Relaxed surfaces of Al6Ga2P6S3 (Cmc21)

Miller indices refer to the conventional cell with roughly a = 34.3 Å, b = 6.7 Å, c = 6.3 Å. A slab's termination, or an adsorbate's site, needn't be the most stable one. Unless it was free, the lattice is the bulk crystal's, which may come from another functional.

A (100) slab (12 Al, 4 Ga, 12 P and 6 S atoms), relaxed in r2SCAN with the first 12 atoms held:
34
Lattice="6.2896 0 0 0 6.6566 0 0 0 29.3219" pbc="T T F"
P 0.822 2.216 12.564
Ga 3.187 2.22 12.638
Ga 0.042 4.437 12.638
P 3.967 4.441 12.564
Al 0.063 1.126 14.527
Al 3.208 5.531 14.527
P 3.984 1.107 14.556
P 0.84 5.549 14.556
P 0.84 2.215 16.479
Al 3.205 2.215 16.494
Al 0.06 4.442 16.494
P 3.985 4.442 16.479
S 3.637 1.205 6.461
S 0.492 5.451 6.461
Al 5.236 0.035 7.398
Al 2.091 6.622 7.398
S 0.513 1.46 8.561
S 3.658 5.197 8.561
Al 0.023 0.998 10.646
Al 3.168 5.659 10.646
S 3.994 1.14 10.793
S 0.849 5.516 10.793
Al 0.052 1.109 18.411
Al 3.197 5.547 18.411
P 3.972 1.127 18.45
P 0.828 5.53 18.45
P 0.829 2.223 20.37
Al 3.208 2.191 20.449
P 3.974 4.434 20.37
Al 0.063 4.466 20.449
Ga 6.078 0.771 21.874
Ga 2.933 5.885 21.874
P 3.915 1.207 22.473
P 0.77 5.449 22.473

A (310) slab (24 Al, 8 Ga, 24 P and 12 S atoms), relaxed in r2SCAN with the first 22 atoms held:
68
Lattice="6.2896 0 0 0 19.8717 0 0 0 23.6593" pbc="T T F"
S 0.786 10.871 10.731
Al 3.208 4.379 10.822
S 3.978 8.739 10.838
Al 0 8.83 10.764
Al 0.06 2.131 10.87
P 3.985 2.143 10.862
P 0.84 4.363 10.853
Ga 0.042 15.327 10.893
P 3.967 15.265 10.934
P 0.84 17.544 10.892
Al 3.208 17.51 10.89
P 0.822 7.755 12.725
P 0.84 1.005 12.797
Al 3.205 1.017 12.79
Al 0.063 5.51 12.769
P 3.984 5.476 12.768
Ga 3.187 7.693 12.766
S 0.833 14.281 12.821
Al 0.063 18.641 12.837
P 3.984 18.656 12.807
S 3.93 12.148 12.928
Al 3.145 14.189 12.896
P 3.941 2.016 6.841
P 0.799 4.475 6.854
P 3.942 15.197 6.877
P 0.793 17.615 6.867
S 0.833 11.233 6.961
S 3.837 8.889 7.253
Al 6.111 2.468 7.431
Ga 2.965 4.006 7.407
Al 2.969 17.192 7.438
Al 6.115 15.628 7.483
Al 2.753 10.688 7.777
P 0.849 0.997 8.926
Al 3.235 1.04 8.874
Ga 0.079 5.419 8.88
P 3.987 5.502 8.881
Al 0.013 11.9 8.918
Ga 3.197 14.281 8.908
Al 0.088 18.611 8.881
P 3.991 18.656 8.947
S 0.82 7.637 8.972
Al 3.131 7.704 8.964
S 3.989 12.088 9.011
P 0.818 14.16 9.019
P 3.962 8.86 14.64
S 0.844 10.932 14.649
P 3.994 2.15 14.733
P 0.846 4.364 14.712
Al 3.158 11.12 14.742
Al 6.276 15.315 14.695
S 3.965 15.382 14.687
Al 0.09 2.108 14.786
Al 3.233 4.408 14.779
Ga 0.052 8.739 14.751
P 0.842 17.518 14.778
Ga 3.223 17.601 14.78
Al 5.898 12.331 15.883
Al 2.967 0.68 16.229
Al 6.113 5.828 16.221
Al 2.97 7.391 16.176
Ga 6.11 19.013 16.252
S 0.693 14.131 16.406
S 3.977 11.787 16.698
P 0.797 1.132 16.818
P 3.937 5.404 16.792
P 0.797 7.823 16.782
P 3.944 18.545 16.806

A (110) slab (24 Al, 8 Ga, 24 P and 12 S atoms), relaxed in r2SCAN with the first 25 atoms held:
68
Lattice="6.2896 0 0 0 17.5003 0 0 0 26.8614" pbc="T T F"
P 3.984 12.127 11.159
Al 0.063 12.158 11.172
Al 0.06 8.332 11.901
P 3.985 8.318 11.903
Ga 3.187 14.221 11.887
P 0.822 14.293 11.869
Ga 0.042 4.546 12.629
P 3.967 4.474 12.647
P 0.84 10.449 12.612
Al 3.205 10.434 12.615
Al 3.208 6.608 13.344
P 0.84 6.64 13.356
S 3.93 0.875 13.505
Al 3.145 2.813 14.146
S 0.833 2.924 14.105
Ga 0.042 14.642 14.063
P 3.967 14.716 14.053
Al 0.06 10.858 14.802
P 3.985 10.872 14.799
S 0.833 16.698 14.827
Al 3.145 16.816 14.823
P 3.984 7.061 15.531
P 0.84 12.971 15.52
Al 3.208 12.996 15.496
Al 0.063 7.036 15.554
S 3.623 17.17 7.201
P 3.859 13.272 7.3
S 0.896 2.226 7.453
Ga 5.974 13.296 7.999
P 3.872 9.521 8.058
S 0.813 15.243 8.202
Al 3.206 15.31 8.244
Al 2.424 1.007 8.474
Al 6.003 9.607 8.733
P 3.891 5.767 8.776
Al 3.295 11.634 8.9
P 0.88 11.606 8.987
Al 6.168 2.125 9.384
Al 6.037 5.839 9.467
Al 3.306 7.872 9.638
P 0.886 7.861 9.698
S 3.954 2.112 9.827
Al 0.03 15.887 10.254
S 1.025 0.4 10.416
Ga 3.203 4.24 10.398
S 4.017 15.802 10.393
P 0.814 4.05 10.487
Al 6.263 3.191 16.228
S 3.955 3.321 16.235
Al 3.198 9.167 16.237
P 0.827 9.169 16.281
P 0.823 5.297 16.987
Ga 3.207 5.394 17.034
Al 0.049 17.108 16.977
S 3.965 17.078 16.965
S 0.706 1.622 17.576
P 4.023 13.362 17.726
Al 0.149 13.4 17.788
Ga 2.849 15.34 17.927
Al 0.137 9.639 18.535
P 4.011 9.581 18.468
P 0.729 15.538 18.595
Al 2.861 11.585 18.703
Ga 6.106 6.26 18.862
P 3.94 5.634 19.252
Al 2.928 7.697 19.364
P 0.729 11.755 19.371
P 0.772 7.949 20.075

A (010) slab (48 Al, 16 Ga, 48 P and 24 S atoms), relaxed in r2SCAN:
136
Lattice="6.2896 0 0 0 34.3619 0 0 0 28.365" pbc="T T F"
P 3.92 3.704 6.811
P 3.959 7.571 6.757
P 3.954 30.698 6.831
S 3.872 0.029 7.146
Ga 6.031 3.795 7.542
Al 6.105 7.705 7.511
Ga 6.091 30.489 7.59
Al 3.324 5.648 7.98
P 0.831 9.705 7.968
P 0.824 28.49 7.989
Al 3.226 1.883 8.133
P 0.913 5.709 8.093
Al 3.219 32.544 8.128
S 0.854 1.91 8.176
S 0.851 32.466 8.158
Al 2.993 9 8.259
Al 2.988 29.216 8.28
P 3.93 24.771 10.024
P 3.932 13.483 10.109
P 3.919 20.89 10.107
Al 0.111 9.564 10.2
Al 0.115 28.673 10.233
Al 0.031 1.767 10.335
S 4.01 1.892 10.314
P 4.029 5.711 10.283
P 4.018 9.587 10.283
P 4.019 28.634 10.296
S 4.011 32.474 10.313
Al 0.037 32.593 10.319
Al 0.115 5.684 10.369
S 3.86 17.183 10.44
Al 6.062 24.807 10.735
Ga 6.051 13.38 10.835
Ga 6.032 20.967 10.824
S 0.823 -0.003 11.336
Al 3.268 11.602 11.332
Al 3.331 22.854 11.263
Al 3.268 26.611 11.309
P 0.875 3.711 11.441
Ga 3.249 3.799 11.416
Al 3.26 7.637 11.423
P 0.886 7.655 11.418
P 0.89 11.456 11.419
Al 3.227 15.32 11.419
Al 3.228 19.051 11.414
P 0.918 22.881 11.383
P 0.886 26.74 11.386
P 0.857 30.628 11.408
Ga 3.233 30.573 11.432
S 0.853 15.28 11.462
S 0.854 19.083 11.456
P 4.021 3.705 13.645
P 4.04 7.628 13.649
P 4.023 11.484 13.595
S 4.006 15.293 13.604
Al 0.025 15.416 13.621
Al 0.029 18.945 13.616
S 4.009 19.063 13.597
P 4.026 22.887 13.566
P 4.024 26.733 13.568
Al 0.099 26.757 13.631
Ga 0.096 30.577 13.635
P 4.011 30.649 13.647
S 3.973 0 13.743
Ga 0.105 3.792 13.67
Al 0.121 7.629 13.654
Al 0.103 11.475 13.676
Al 0.106 22.854 13.656
S 0.828 17.181 14.622
Al 3.174 1.764 14.749
Al 3.251 5.674 14.709
Al 3.244 9.576 14.734
Ga 3.24 13.396 14.73
P 0.866 13.468 14.718
P 0.876 20.886 14.72
Ga 3.25 20.973 14.695
P 0.895 24.809 14.716
Al 3.266 24.81 14.711
Al 3.248 28.656 14.689
Al 3.169 32.597 14.743
S 0.865 1.882 14.768
P 0.882 5.707 14.799
P 0.879 9.552 14.797
P 0.878 28.665 14.77
S 0.861 32.474 14.761
S 3.999 1.902 16.909
Ga 0.088 13.392 16.933
P 4.02 20.892 16.924
Ga 0.104 20.98 16.949
Al 0.115 24.818 16.941
P 4.031 24.836 16.947
P 4.035 28.637 16.946
Al 0.082 32.501 16.946
S 3.998 32.461 16.903
Al 0.084 1.87 16.951
P 4.063 5.7 16.982
P 4.031 9.559 16.979
P 4.002 13.447 16.957
S 3.968 17.178 17.028
Al 0.123 28.783 17.033
Al 0.186 5.673 17.102
Al 0.123 9.43 17.056
Ga 2.887 3.786 17.541
Ga 2.906 30.561 17.53
Al 2.917 7.626 17.63
S 0.715 0.002 17.925
Al 3.182 15.412 18.046
Al 3.176 18.948 18.03
Al 3.26 22.865 17.996
P 0.874 11.453 18.069
Al 3.26 11.492 18.132
S 0.866 15.293 18.052
S 0.866 19.073 18.051
P 0.884 22.891 18.082
P 0.873 26.768 18.082
Al 3.255 26.745 18.165
P 0.774 3.709 18.258
P 0.785 7.59 18.341
P 0.787 30.664 18.256
Al 6.133 12.035 20.085
Al 6.138 26.181 20.106
S 3.996 15.285 20.207
Al 0.074 15.363 20.237
Al 0.081 19.063 20.232
S 3.999 19.091 20.189
P 4.058 22.89 20.272
P 3.969 11.309 20.376
Al 0.18 22.828 20.385
P 3.975 26.886 20.396
Ga 2.946 13.308 20.775
Ga 2.886 20.976 20.823
Al 2.96 24.886 20.854
S 0.727 17.21 21.219
P 0.809 13.517 21.534
P 0.775 20.885 21.554
P 0.814 24.752 21.608
